Relaxed structures from a DFT study of S on O's site near the interface of amorphous Al2O3 on monolayer MoS2

They can include metastable forms and reference structures, such as a clean host or a free molecule. Learned potentials proposed many of the starting structures, and made any amorphous part.

A periodic cell (Al60H8Mo16O93S33, charge +2), relaxed in r2SCAN+rVV10:
210
Lattice="12.6898 0 0 0 10.9897 0 0 0 19.6064" pbc="T T T"
S 4.44 1.167 1.549
S 2.866 3.934 1.548
S 6.04 3.925 1.546
S 4.448 6.674 1.543
S 1.271 1.16 1.613
S 7.621 1.178 1.568
S 10.79 1.185 1.59
S 9.21 3.934 1.579
S 12.373 3.941 1.575
S 1.267 6.692 1.574
S 7.627 6.666 1.571
S 10.785 6.691 1.647
S 2.847 9.413 1.575
S 6.034 9.413 1.561
S 9.214 9.425 1.586
S 12.355 9.411 1.625
Mo 2.869 0.257 3.131
Mo 6.024 0.259 3.116
Mo 9.195 0.267 3.14
Mo 1.288 3.023 3.119
Mo 4.452 3.007 3.102
Mo 7.617 3.015 3.124
Mo 10.792 3.023 3.146
Mo 2.868 5.769 3.108
Mo 6.021 5.753 3.112
Mo 4.449 8.495 3.119
Mo 7.616 8.507 3.123
Mo 12.369 0.266 3.154
Mo 9.183 5.738 3.163
Mo 12.41 5.757 3.154
Mo 1.269 8.506 3.155
Mo 10.779 8.54 3.193
S 1.278 1.199 4.67
S 4.448 1.182 4.673
S 7.595 1.185 4.678
S 10.779 1.195 4.702
S 2.883 3.941 4.655
S 6.018 3.922 4.672
S 9.191 3.909 4.708
S 12.412 3.924 4.679
S 1.305 6.673 4.702
S 4.447 6.668 4.676
S 7.583 6.672 4.675
S 10.798 6.665 4.699
S 2.876 9.412 4.69
S 6.024 9.419 4.68
S 9.162 9.443 4.71
S 12.384 9.444 4.726
H 1.831 10.831 6.553
S 10.89 6.439 6.718
H 7.808 7.469 6.807
H 8.531 1.411 6.898
O 11.253 3.416 7.206
H 3.073 2.452 7.308
O 2.088 2.781 7.336
O 2.075 0.068 7.459
O 9.063 1.557 7.688
O 10.377 9.426 7.665
O 12.157 0.736 7.793
O 4.525 2.234 7.76
O 8.027 7.432 7.755
Al 10.808 1.93 7.906
O 0.613 8.956 7.853
O 6.523 4.764 7.984
O 3.78 5.001 8.002
O 0.88 5.463 8.033
Al 1.101 1.486 8.185
Al 9.705 7.965 8.174
Al 11.897 9.982 8.234
Al 2.2 4.261 8.336
Al 12.123 4.376 8.316
O 2.629 7.721 8.346
Al 5.16 3.774 8.379
Al 0.868 7.262 8.382
O 4.334 10.061 8.425
Al 2.4 9.562 8.47
Al 6.905 6.284 8.633
O 5.433 7.34 8.595
Al 4.965 0.792 8.671
Al 3.864 6.57 8.786
O 6.625 1.231 9.104
O 0.311 2.985 9.137
Al 8.371 1.548 9.387
Al 5.322 8.916 9.392
O 2.014 1.277 9.68
O 10.437 2.043 9.672
O 11.342 4.806 9.82
O 9.901 7.308 9.754
O 12.668 7.388 9.898
O 2.527 3.981 10.036
O 11.842 10.056 10.017
O 9.081 0.104 10.152
O 5.114 3.598 10.174
O 1.935 9.813 10.21
O 7.385 6.353 10.322
O 6.671 9.49 10.288
O 4.593 0.777 10.448
O 3.546 6.311 10.512
Al 1.493 2.706 10.592
O 7.798 2.684 10.646
Al 11.295 6.402 10.647
Al 11.5 3.127 10.721
Al 10.821 0.347 10.76
Al 2.892 0.337 10.931
Al 5.986 2.075 10.857
O 4.41 8.738 10.889
Al 0.348 8.94 10.886
Al 3.843 4.617 11.117
Al 7.997 10.216 11.175
O 12.184 1.377 11.331
Al 8.724 7.267 11.301
Al 3.222 7.686 11.64
O 0.33 3.467 11.749
Al 6.632 5.759 11.801
O 9.001 8.931 11.827
Al 5.392 10.074 11.798
O 6.795 0.309 12.026
O 10.319 3.57 12.042
O 9.995 6.253 11.95
O 1.532 8.017 12.046
O 2.323 1.839 12.07
Al 8.58 3.251 12.085
O 12.325 5.849 12.197
O 5.103 5.142 12.313
O 11.845 8.576 12.292
O 3.681 10.551 12.4
O 10.318 10.955 12.487
O 5.605 2.436 12.616
O 2.664 4.521 12.591
O 7.464 4.45 12.692
O 7.547 6.939 12.746
Al 0.447 1.754 12.823
Al 10.702 5.049 13.046
Al 0.77 4.603 13.06
Al 0.223 7.3 13.094
Al 10.372 9.266 13.102
O 8.536 1.94 13.226
O 5.959 9.135 13.212
O 3.767 7.275 13.322
O 1.116 0.192 13.639
Al 6.805 1.39 13.643
Al 2.949 2.854 13.598
Al 10.05 1.199 13.692
Al 5.836 3.971 13.701
Al 2.86 10.963 13.845
O 11.738 1.7 14.047
Al 3.15 5.733 14.016
O 1.213 3.014 14.08
Al 7.86 5.889 14.132
O 1.328 6.032 14.094
Al 4.659 8.525 14.202
O 11.937 4.5 14.264
O 9.405 4.986 14.287
O 4.072 4.031 14.485
O 9.196 8.784 14.488
O 3.439 1.434 14.645
O 11.852 7.293 14.616
O 6.679 0.05 14.818
O 6.596 2.763 14.831
O 6.3 5.409 14.814
Al 7.233 9.278 14.794
O 11.452 9.883 14.785
O 3.38 9.635 14.904
Al 12.676 0.124 15.001
O 9.531 0.574 15.209
Al 12.334 2.985 15.352
O 5.767 8.385 15.535
Al 12.48 5.799 15.642
O 8.199 6.721 15.747
O 3.382 6.011 15.821
Al 9.855 7.293 15.777
Al 12.294 8.529 15.922
Al 9.658 4.507 16.02
Al 9.757 9.959 16.042
O 0.879 9.799 16.114
O 0.257 1.436 16.193
O 10.549 2.975 16.195
Al 4.162 4.475 16.26
Al 3.809 1.581 16.401
O 0.419 4.272 16.437
O 10.755 5.838 16.385
Al 2.605 9.674 16.49
O 7.985 9.772 16.456
Al 6.764 2.906 16.595
Al 6.833 5.666 16.616
O 0.712 7.165 16.58
Al 6.8 0.173 16.661
Al 9.593 1.558 16.668
O 10.673 8.527 16.737
O 3.085 3.158 16.823
O 8.085 4.282 16.767
O 5.464 1.468 16.884
O 7.902 1.591 17.137
O 5.651 4.243 17.062
Al 2.371 6.766 17.111
O 2.734 0.345 17.197
Al 5.306 8.231 17.227
O 3.366 8.298 17.32
O 10.316 0.159 17.473
Al 1.073 0.932 17.647
Al 1.692 3.978 17.598
O 6.065 6.804 17.712
O 5.676 9.952 17.709
H 11.098 0.033 18.044
O 2.323 5.443 18.216
H 5.102 10.432 18.317
O 1.186 2.522 18.53
O 0.065 10.965 18.662
H 0.211 10.057 18.93
H 0.626 2.603 19.312

A periodic cell (Al60H8Mo16O93S33, charge +3, net moment 1 μB), relaxed in r2SCAN+rVV10:
210
Lattice="12.6898 0 0 0 10.9897 0 0 0 19.6064" pbc="T T T"
S 3.454 1.685 1.439
S 6.613 1.685 1.417
S 9.793 1.683 1.428
S 5.025 4.432 1.421
S 8.202 4.428 1.406
S 11.388 4.42 1.412
S 0.29 7.183 1.386
S 3.455 7.177 1.425
S 6.609 7.182 1.416
S 9.781 7.189 1.385
S 5.031 9.928 1.434
S 8.198 9.931 1.411
S 11.362 9.934 1.424
S 0.255 1.688 1.511
S 1.851 4.423 1.463
S 1.893 9.926 1.453
Mo 8.2 6.264 2.949
Mo 11.376 6.272 2.935
Mo 1.872 0.769 2.999
Mo 5.037 0.771 2.986
Mo 8.196 0.769 2.969
Mo 11.366 0.756 3
Mo 0.261 3.533 3.028
Mo 3.451 3.517 2.994
Mo 6.617 3.521 2.97
Mo 9.792 3.528 2.972
Mo 1.866 6.266 2.972
Mo 5.036 6.26 2.978
Mo 0.266 9.012 2.955
Mo 3.464 8.998 2.994
Mo 6.622 9.013 2.974
Mo 9.784 9.012 2.962
S 3.464 1.681 4.539
S 6.623 1.692 4.532
S 9.78 1.694 4.519
S 5.045 4.433 4.538
S 8.2 4.443 4.516
S 11.357 4.476 4.515
S 0.26 7.184 4.472
S 3.457 7.169 4.54
S 6.63 7.18 4.525
S 9.792 7.177 4.48
S 1.855 9.904 4.512
S 5.047 9.928 4.543
S 8.205 9.927 4.526
S 11.372 9.907 4.527
S 0.272 1.679 4.559
S 1.87 4.448 4.55
H 2 10.624 6.597
H 8.847 1.507 6.943
H 8.12 7.365 6.883
S 11.569 6.541 7.075
O 11.565 3.38 7.246
H 3.346 2.288 7.315
O 2.371 2.635 7.343
O 2.335 10.92 7.457
O 9.376 1.48 7.742
O 10.668 9.17 7.684
O 12.398 0.619 7.81
O 4.818 2.078 7.784
O 8.378 7.175 7.795
O 0.881 8.861 7.889
Al 11.119 1.89 7.987
O 6.832 4.588 8.017
O 4.097 4.85 8.042
O 1.248 5.29 8.128
Al 1.379 1.343 8.209
Al 10.045 7.695 8.297
Al 12.156 9.858 8.274
Al 5.462 3.613 8.419
Al 2.534 4.091 8.375
Al 12.45 4.295 8.41
Al 1.043 7.112 8.377
O 2.86 7.575 8.364
Al 2.649 9.415 8.505
O 4.604 9.916 8.461
O 5.707 7.182 8.622
Al 5.255 0.642 8.711
Al 7.178 6.112 8.686
Al 4.109 6.435 8.812
O 6.917 1.096 9.144
O 0.575 2.823 9.175
Al 8.662 1.421 9.437
Al 5.593 8.762 9.422
O 2.297 1.121 9.699
O 10.72 1.927 9.74
O 11.643 4.672 9.917
O 10.159 7.187 9.922
O 0.261 7.257 9.968
O 2.832 3.791 10.075
O 12.108 9.92 10.051
O 5.413 3.446 10.215
O 9.375 10.952 10.183
O 6.943 9.353 10.312
O 2.209 9.668 10.254
O 7.656 6.207 10.382
O 4.881 0.626 10.487
O 3.82 6.156 10.545
Al 1.768 2.54 10.627
O 8.088 2.541 10.704
Al 11.582 6.275 10.747
Al 11.109 0.212 10.812
Al 11.788 2.996 10.793
Al 6.277 1.924 10.903
O 4.691 8.582 10.922
Al 0.632 8.795 10.93
Al 3.174 0.183 10.961
Al 4.131 4.463 11.15
Al 8.274 10.075 11.197
O 12.481 1.231 11.377
Al 8.999 7.122 11.397
Al 3.5 7.533 11.674
O 0.626 3.32 11.797
Al 5.672 9.931 11.819
Al 6.908 5.61 11.856
O 9.248 8.801 11.908
O 7.079 0.169 12.055
O 2.603 1.676 12.105
Al 8.87 3.105 12.144
O 10.61 3.418 12.117
O 10.276 6.115 12.071
O 1.819 7.883 12.108
O 12.617 5.703 12.266
O 12.123 8.425 12.34
O 5.385 4.983 12.362
O 3.967 10.396 12.431
O 10.615 10.81 12.536
O 2.955 4.364 12.633
O 5.895 2.283 12.665
O 7.752 4.306 12.752
O 7.811 6.789 12.821
Al 0.746 1.602 12.868
Al 1.069 4.453 13.108
Al 10.994 4.892 13.124
Al 0.518 7.158 13.149
Al 10.647 9.116 13.137
O 6.249 8.997 13.243
O 8.824 1.787 13.277
O 4.065 7.119 13.352
Al 3.245 2.697 13.63
O 1.406 0.031 13.687
Al 10.343 1.055 13.74
Al 7.098 1.232 13.68
Al 6.125 3.811 13.746
Al 3.151 10.802 13.877
Al 3.453 5.576 14.05
O 12.034 1.547 14.096
O 1.512 2.858 14.125
Al 8.155 5.714 14.186
O 1.63 5.878 14.15
Al 4.955 8.366 14.23
O 12.239 4.348 14.327
O 9.693 4.803 14.359
O 4.371 3.87 14.522
O 9.498 8.625 14.543
O 3.742 1.272 14.673
O 12.157 7.143 14.677
Al 7.543 9.108 14.821
O 6.887 2.599 14.884
O 6.595 5.239 14.88
O 3.671 9.47 14.935
O 11.746 9.731 14.855
O 6.997 10.872 14.858
Al 0.272 10.97 15.039
O 9.833 0.425 15.261
Al 12.639 2.834 15.4
O 6.072 8.22 15.562
Al 0.102 5.646 15.693
O 8.503 6.559 15.802
Al 10.159 7.136 15.833
O 3.701 5.858 15.857
Al 12.596 8.376 15.976
Al 9.966 4.349 16.088
Al 10.076 9.805 16.08
O 0.558 1.283 16.231
O 1.172 9.659 16.201
O 10.859 2.819 16.263
Al 4.485 4.321 16.288
Al 4.122 1.423 16.422
O 11.063 5.684 16.443
O 0.729 4.118 16.493
Al 2.911 9.511 16.522
O 8.294 9.618 16.497
Al 7.068 2.746 16.65
O 1.026 7.015 16.635
Al 7.106 0.013 16.706
Al 9.894 1.406 16.72
Al 7.146 5.5 16.669
O 8.392 4.119 16.836
O 10.976 8.372 16.799
O 5.771 1.302 16.926
O 3.41 3.001 16.852
O 5.958 4.086 17.128
Al 2.688 6.607 17.145
O 3.061 0.179 17.223
O 8.204 1.43 17.195
Al 5.611 8.078 17.253
O 3.682 8.142 17.36
O 10.614 0.009 17.534
Al 2.019 3.81 17.627
Al 1.399 0.753 17.653
O 6.384 6.659 17.761
O 5.998 9.787 17.757
H 11.404 10.902 18.095
O 2.656 5.279 18.252
H 5.386 10.27 18.324
O 1.541 2.335 18.548
H 0.445 9.852 18.709
O 0.409 10.811 18.734
H 0.889 2.376 19.267

A periodic cell (Al60H8Mo16O93S33, charge +4), relaxed in r2SCAN+rVV10:
210
Lattice="12.6898 0 0 0 10.9897 0 0 0 19.6064" pbc="T T T"
S 5.08 6.696 1.541
S 1.894 1.188 1.624
S 5.071 1.192 1.559
S 8.252 1.203 1.575
S 11.422 1.206 1.593
S 6.67 3.95 1.552
S 0.315 3.958 1.57
S 3.493 3.956 1.557
S 9.836 3.956 1.574
S 1.899 6.71 1.567
S 8.254 6.695 1.565
S 11.415 6.72 1.647
S 0.29 9.444 1.621
S 3.476 9.439 1.577
S 6.668 9.44 1.568
S 9.844 9.452 1.589
Mo 3.491 0.282 3.132
Mo 6.653 0.286 3.119
Mo 9.827 0.292 3.142
Mo 1.917 3.048 3.127
Mo 5.083 3.032 3.105
Mo 8.244 3.042 3.124
Mo 11.418 3.053 3.139
Mo 0.347 5.776 3.138
Mo 3.496 5.792 3.102
Mo 6.654 5.781 3.107
Mo 9.809 5.762 3.148
Mo 1.894 8.526 3.141
Mo 5.08 8.515 3.111
Mo 8.248 8.527 3.121
Mo 0.309 0.288 3.157
Mo 11.408 8.569 3.19
S 3.513 3.97 4.648
S 1.908 1.222 4.673
S 5.075 1.206 4.666
S 8.227 1.212 4.676
S 11.412 1.225 4.694
S 9.822 3.943 4.698
S 0.338 3.953 4.664
S 6.652 3.954 4.666
S 1.928 6.695 4.686
S 5.079 6.691 4.667
S 8.219 6.69 4.672
S 11.423 6.679 4.691
S 3.502 9.426 4.671
S 6.655 9.438 4.671
S 0.326 9.459 4.72
S 9.798 9.465 4.707
H 2.435 10.735 6.594
S 11.486 6.366 6.679
H 9.279 1.429 6.909
H 8.441 7.694 6.894
O 12.018 3.418 7.198
H 3.844 2.443 7.303
O 2.855 2.769 7.318
O 2.808 0.042 7.432
O 11.143 9.405 7.626
O 9.823 1.568 7.69
O 5.289 2.225 7.748
O 0.222 0.728 7.778
O 8.743 7.5 7.793
O 1.359 8.937 7.835
Al 11.57 1.93 7.914
O 7.274 4.769 7.963
O 4.529 4.994 7.995
O 1.627 5.461 8.017
Al 1.866 1.475 8.178
Al 10.442 7.975 8.183
Al 12.652 9.972 8.229
Al 2.95 4.247 8.334
Al 0.202 4.362 8.331
Al 5.915 3.772 8.373
Al 1.632 7.256 8.401
O 3.386 7.719 8.351
O 5.08 10.062 8.43
Al 3.163 9.559 8.479
Al 7.649 6.286 8.631
O 6.177 7.337 8.591
Al 5.725 0.79 8.681
Al 4.614 6.56 8.791
O 7.384 1.238 9.106
O 1.085 2.973 9.12
Al 9.13 1.552 9.392
Al 6.068 8.91 9.397
O 2.791 1.268 9.666
O 11.198 2.043 9.674
O 10.654 7.288 9.743
O 12.101 4.791 9.824
O 0.731 7.381 9.905
O 3.282 3.972 10.034
O 12.589 10.044 10.009
O 9.84 0.098 10.141
O 5.871 3.596 10.168
O 2.683 9.809 10.213
O 8.135 6.341 10.32
O 7.414 9.495 10.292
O 5.36 0.768 10.46
O 4.298 6.303 10.516
Al 2.253 2.691 10.589
Al 12.05 6.39 10.649
O 8.558 2.682 10.656
Al 12.251 3.119 10.739
Al 11.576 0.338 10.76
Al 3.652 0.329 10.937
Al 6.747 2.081 10.855
O 5.16 8.731 10.896
Al 1.1 8.933 10.895
Al 4.593 4.61 11.119
Al 8.755 10.212 11.167
O 0.253 1.364 11.329
Al 9.476 7.254 11.29
Al 3.973 7.676 11.647
O 1.089 3.456 11.745
Al 7.38 5.753 11.798
O 9.754 8.918 11.811
Al 6.147 10.078 11.79
O 10.743 6.242 11.948
O 7.565 0.297 12.039
O 3.076 1.825 12.068
Al 9.338 3.253 12.094
O 11.077 3.562 12.056
O 2.283 8.01 12.054
O 0.385 5.84 12.203
O 5.858 5.127 12.315
O 12.595 8.57 12.297
O 4.442 10.542 12.408
O 11.062 10.95 12.485
O 6.376 2.429 12.619
O 3.418 4.51 12.599
O 8.224 4.456 12.703
O 8.289 6.941 12.744
Al 1.206 1.738 12.825
Al 1.524 4.59 13.062
Al 11.462 5.046 13.051
Al 0.973 7.292 13.098
Al 11.113 9.257 13.085
O 9.293 1.947 13.244
O 6.715 9.133 13.22
O 4.524 7.262 13.328
O 1.871 0.175 13.648
Al 7.574 1.375 13.633
Al 3.703 2.844 13.599
Al 10.807 1.193 13.697
Al 6.587 3.965 13.697
Al 3.615 10.949 13.85
Al 3.898 5.724 14.025
O 12.497 1.682 14.053
O 1.969 3 14.081
Al 8.619 5.882 14.126
O 2.077 6.023 14.102
Al 5.407 8.513 14.209
O 0.004 4.488 14.271
O 10.168 4.994 14.296
O 4.833 4.017 14.489
O 9.943 8.792 14.48
O 4.198 1.423 14.645
O 12.593 7.28 14.624
O 7.461 0.022 14.822
O 7.35 2.746 14.842
O 7.062 5.395 14.82
Al 8.006 9.241 14.787
O 12.204 9.877 14.803
O 4.132 9.622 14.914
Al 0.738 0.122 15.006
O 10.282 0.567 15.215
Al 0.408 2.974 15.354
O 6.527 8.369 15.537
Al 0.553 5.785 15.644
O 8.955 6.732 15.741
O 4.138 5.995 15.835
Al 10.63 7.267 15.776
Al 0.36 8.516 15.924
Al 10.43 4.491 16.022
Al 10.543 9.948 16.022
O 1.017 1.426 16.202
O 11.312 2.96 16.201
O 1.624 9.798 16.155
Al 4.928 4.461 16.259
Al 4.563 1.573 16.397
O 1.183 4.26 16.442
O 11.52 5.82 16.402
Al 3.358 9.663 16.498
O 8.75 9.776 16.458
Al 7.531 2.907 16.612
Al 7.607 5.662 16.608
O 1.472 7.158 16.581
Al 7.555 0.17 16.673
Al 10.352 1.549 16.672
O 11.427 8.512 16.741
O 3.854 3.15 16.842
O 8.85 4.276 16.765
O 6.225 1.465 16.876
O 6.418 4.25 17.075
Al 3.123 6.752 17.121
O 3.505 0.334 17.201
O 8.661 1.584 17.152
Al 6.051 8.233 17.225
O 4.128 8.286 17.332
O 11.088 0.152 17.471
Al 1.838 0.911 17.646
Al 2.453 3.965 17.603
O 6.857 6.82 17.718
O 6.44 9.949 17.718
H 11.838 0.041 18.079
O 3.066 5.436 18.241
H 5.829 10.441 18.278
O 1.94 2.505 18.544
H 0.913 9.972 18.671
O 0.903 10.93 18.733
H 1.264 2.611 19.225

A periodic cell (Al60H8Mo16O93S33, charge +2), relaxed in r2SCAN+rVV10:
210
Lattice="12.6898 0 0 0 10.9897 0 0 0 19.6064" pbc="T T T"
S 5.171 1.163 1.529
S 8.349 1.173 1.527
S 11.526 1.175 1.542
S 0.419 3.926 1.529
S 3.599 3.927 1.524
S 6.766 3.92 1.516
S 9.94 3.92 1.525
S 2.009 6.685 1.531
S 5.178 6.669 1.518
S 8.35 6.661 1.519
S 11.517 6.674 1.522
S 3.587 9.413 1.546
S 6.756 9.411 1.526
S 9.932 9.422 1.516
S 2.009 1.151 1.587
S 0.418 9.405 1.576
Mo 3.6 0.25 3.11
Mo 0.407 0.256 3.116
Mo 6.763 0.253 3.085
Mo 9.933 0.257 3.087
Mo 2.017 3.019 3.09
Mo 5.183 3.005 3.078
Mo 8.352 3.011 3.081
Mo 11.524 3.013 3.094
Mo 6.759 5.749 3.078
Mo 9.938 5.749 3.083
Mo 0.424 5.765 3.078
Mo 3.596 5.759 3.081
Mo 2.005 8.496 3.113
Mo 5.183 8.491 3.091
Mo 8.349 8.501 3.069
Mo 11.505 8.502 3.087
S 1.995 1.191 4.647
S 5.187 1.175 4.643
S 8.347 1.178 4.639
S 0.433 3.939 4.629
S 3.605 3.934 4.634
S 6.763 3.92 4.638
S 9.936 3.925 4.648
S 5.182 6.661 4.645
S 8.347 6.67 4.629
S 11.52 6.679 4.628
S 6.771 9.409 4.642
S 9.918 9.413 4.639
S 11.508 1.186 4.657
S 2.005 6.662 4.656
S 0.399 9.409 4.662
S 3.6 9.397 4.66
H 3.013 10.904 6.484
H 9.342 1.442 6.889
H 8.658 7.542 6.851
O 12.002 3.46 7.263
O 3.014 0.087 7.437
H 4.426 2.357 7.356
O 2.633 2.878 7.372
O 9.845 1.559 7.704
O 5.335 2.266 7.737
S 11.831 6.546 7.702
O 11.116 9.576 7.655
O 0.279 0.811 7.811
O 8.796 7.54 7.816
O 1.395 9.059 7.847
Al 1.959 1.437 8.037
Al 11.585 1.969 7.95
O 7.376 4.804 8
O 4.611 5.021 8.005
O 1.731 5.484 8.072
Al 12.67 10.057 8.211
Al 3.02 4.286 8.268
Al 0.226 4.465 8.292
Al 1.499 7.299 8.332
O 3.342 7.734 8.326
Al 5.996 3.876 8.404
Al 10.403 8.213 8.365
O 5.143 10.032 8.443
Al 3.148 9.542 8.454
O 6.17 7.326 8.643
Al 5.751 0.731 8.664
Al 7.691 6.343 8.651
Al 4.57 6.6 8.796
O 7.377 1.218 9.034
O 11.883 5.649 9.218
Al 9.125 1.484 9.386
Al 6.072 8.89 9.446
O 0.721 3.278 9.506
O 2.573 1.354 9.678
O 11.135 1.94 9.725
O 3.281 3.978 9.997
O 0.842 7.523 9.966
O 10.526 7.77 10.016
O 12.606 10.071 10.006
O 9.779 0.008 10.173
O 5.893 3.649 10.165
O 2.728 9.885 10.197
O 5.256 0.933 10.355
O 8.129 6.387 10.356
O 7.39 9.476 10.376
O 4.229 6.325 10.524
Al 2.167 2.81 10.598
O 8.517 2.606 10.658
Al 11.514 0.244 10.79
Al 12.252 2.857 10.845
Al 12.011 6.87 10.777
Al 3.602 0.44 10.9
Al 6.69 2.092 10.869
O 5.136 8.72 10.93
Al 1.171 9.034 10.884
Al 4.558 4.629 11.113
Al 8.7 10.226 11.277
O 0.19 1.257 11.425
Al 9.379 7.352 11.42
Al 3.929 7.69 11.67
Al 7.355 5.729 11.798
O 1.014 3.371 11.897
O 11.033 3.645 11.901
Al 6.119 10.011 11.867
O 10.702 6.313 11.96
O 7.462 0.32 12.052
O 3.045 1.865 12.054
Al 9.311 3.227 12.074
O 0.369 5.837 12.142
O 2.268 8.146 12.139
O 9.585 8.977 12.098
O 12.47 8.438 12.173
O 5.815 5.14 12.316
O 4.451 10.63 12.357
O 11.034 10.904 12.521
O 6.305 2.441 12.622
O 3.38 4.494 12.58
O 8.178 4.413 12.673
O 8.219 6.904 12.796
Al 1.208 1.729 12.864
Al 11.439 5.071 12.989
Al 1.49 4.579 13.101
Al 0.967 7.277 13.084
O 9.303 1.922 13.236
Al 11.105 9.235 13.201
O 4.494 7.253 13.331
O 6.68 9.103 13.271
O 1.887 0.182 13.64
Al 3.687 2.839 13.604
Al 10.79 1.137 13.738
Al 7.525 1.383 13.656
Al 6.547 3.959 13.709
Al 3.634 10.946 13.832
Al 3.885 5.706 14.012
O 12.47 1.68 14.058
O 1.97 2.997 14.143
O 2.068 6.025 14.066
O 12.657 4.492 14.248
O 10.133 4.943 14.247
Al 8.581 5.844 14.152
Al 5.39 8.464 14.255
O 4.792 4.026 14.491
O 4.195 1.417 14.64
O 12.594 7.269 14.589
O 9.932 8.745 14.613
O 12.251 9.815 14.681
O 7.44 0.035 14.836
O 7.322 2.748 14.827
O 7.018 5.379 14.822
Al 7.957 9.253 14.836
O 4.135 9.622 14.899
Al 0.749 0.073 14.996
O 10.299 0.508 15.261
Al 0.369 2.955 15.361
Al 0.489 5.78 15.646
O 6.502 8.355 15.581
O 4.111 6.012 15.807
O 8.922 6.666 15.771
Al 10.554 7.297 15.816
Al 0.347 8.504 15.9
Al 10.372 4.486 15.995
O 1.631 9.755 16.059
O 0.966 1.392 16.199
O 11.265 2.952 16.19
Al 10.421 9.932 16.176
Al 4.867 4.471 16.282
Al 4.525 1.569 16.404
O 1.119 4.256 16.442
O 11.461 5.829 16.367
Al 3.339 9.665 16.487
O 8.666 9.745 16.528
Al 7.483 2.887 16.596
Al 7.548 5.636 16.635
O 1.428 7.13 16.568
Al 7.498 0.161 16.692
Al 10.322 1.538 16.704
O 11.43 8.527 16.747
O 3.794 3.14 16.814
O 8.805 4.25 16.755
O 6.181 1.458 16.883
O 8.62 1.571 17.133
O 6.365 4.219 17.064
Al 3.09 6.756 17.1
O 3.448 0.335 17.192
Al 6.023 8.208 17.27
O 4.086 8.281 17.315
O 10.984 0.135 17.563
Al 2.405 3.963 17.594
Al 1.791 0.927 17.664
O 6.782 6.772 17.732
O 6.358 9.942 17.726
H 11.823 10.986 18.062
O 3.076 5.419 18.183
H 5.817 10.401 18.379
O 1.9 2.518 18.531
O 0.739 10.889 18.534
H 1.337 2.616 19.312
H 0.895 10.281 19.261
